Relaxed point defects in Sr2TaN3 (C2/c)

Each is one defect in a periodic cell, named by the atoms that it adds and removes. Nearby atoms may have rearranged, and its site needn't be the most stable one. Unless it was free, the lattice is the bulk crystal's, which may come from another functional.

One N vacancy (N35Sr24Ta12, net moment 1 μB), relaxed in r2SCAN+rVV10:
71
Lattice="-8.9553 -5.6173 -0.3921 -8.9553 5.6173 -0.3921 17.9316 0 -11.7569" pbc="T T T"
N 1.476 -1.093 -11.8
N 7.747 -1.038 -11.732
N 13.625 -1.079 -11.456
Sr 4.263 -1.297 -11.337
Sr 7.371 4.315 -11.346
Sr 10.403 -1.287 -11.129
N 1.122 1.884 -10.892
N 4.063 -3.799 -10.769
N 7.052 1.828 -10.652
Sr 4.445 2.25 -10.559
Sr 7.373 -3.352 -10.489
Ta 1.273 0.093 -10.329
Sr 10.444 2.182 -10.313
Ta 7.389 -0.002 -10.188
Ta 13.399 -0.006 -9.906
N -2.862 -0.059 -9.625
N 5.936 -0.937 -9.201
N 2.894 -0.059 -9.186
N 3.051 4.681 -9.218
N 8.971 -0.041 -9.014
Ta -1.241 0.093 -8.483
Ta 4.543 -0.006 -8.121
Sr 4.542 -3.367 -7.86
N -1.091 1.884 -7.92
Sr 1.614 2.266 -7.931
N 1.935 -3.789 -7.768
Ta 10.553 -0.002 -7.839
N 4.924 1.818 -7.651
Sr 7.498 2.182 -7.715
Sr -4.232 -1.297 -7.474
Sr 1.616 -1.303 -7.074
N -1.444 -1.093 -7.011
Sr 7.539 -1.287 -6.898
N 1.24 4.579 -6.687
N 4.317 -1.079 -6.572
N -4.189 1.008 -5.998
N -1.31 -4.568 -5.803
N 1.76 1.047 -5.653
Sr -7.592 1.298 -5.637
Sr -1.573 1.307 -5.424
Sr 4.402 1.278 -5.115
N -4.871 -1.864 -4.945
Sr -7.472 -2.273 -4.81
Ta -10.55 -0.027 -4.66
Sr -4.522 3.318 -4.686
N -1.974 3.772 -4.743
Sr -1.515 -2.259 -4.581
N 1.039 -1.828 -4.58
Ta -4.549 -0.038 -4.461
Ta 1.406 0 -4.117
N -11.931 0.925 -3.599
N -8.95 0.011 -3.527
N -5.969 0.925 -3.455
N -2.967 0.02 -3.317
N 0.005 1.005 -3.135
N 2.977 0.02 -2.954
Ta -13.351 -0.038 -2.593
Ta -7.35 -0.027 -2.395
Sr -10.428 -2.273 -2.244
Ta -1.396 0 -2.153
Sr -7.429 3.358 -2.082
Sr -4.423 -2.299 -1.977
N -6.971 -1.846 -1.92
N -1.029 -1.828 -1.691
N -4.074 3.753 -1.718
Sr -10.308 1.298 -1.418
Sr -7.372 -4.31 -1.239
Sr -4.392 1.278 -1.156
N -13.711 1.008 -1.057
N -7.634 1.049 -0.86
N -1.749 1.047 -0.618
